Relaxed surfaces of Al9Fe6Ge (P4mm)

Miller indices refer to the conventional cell with roughly a = 4.2 Å, c = 11.2 Å. A slab's termination, or an adsorbate's site, needn't be the most stable one. Unless it was free, the lattice is the bulk crystal's, which may come from another functional.

A (001) slab (Al9Fe6Ge), relaxed in PBEsol with the first 6 atoms held:
16
Lattice="4.1723 0 0 0 4.1723 0 0 0 23.7211" pbc="T T F"
Al 0 0 11.344
Al 2.086 2.086 11.363
Fe 2.086 0 12.553
Fe 0 2.086 12.553
Al 0 0 13.954
Al 2.086 2.086 13.987
Al 2.086 0 7.079
Al 0 2.086 7.079
Fe 0 0 8.329
Fe 2.086 2.086 8.321
Al 2.086 0 9.669
Al 0 2.086 9.669
Fe 2.086 0 15.457
Fe 0 2.086 15.457
Ge 0 0 16.638
Al 2.086 2.086 16.615
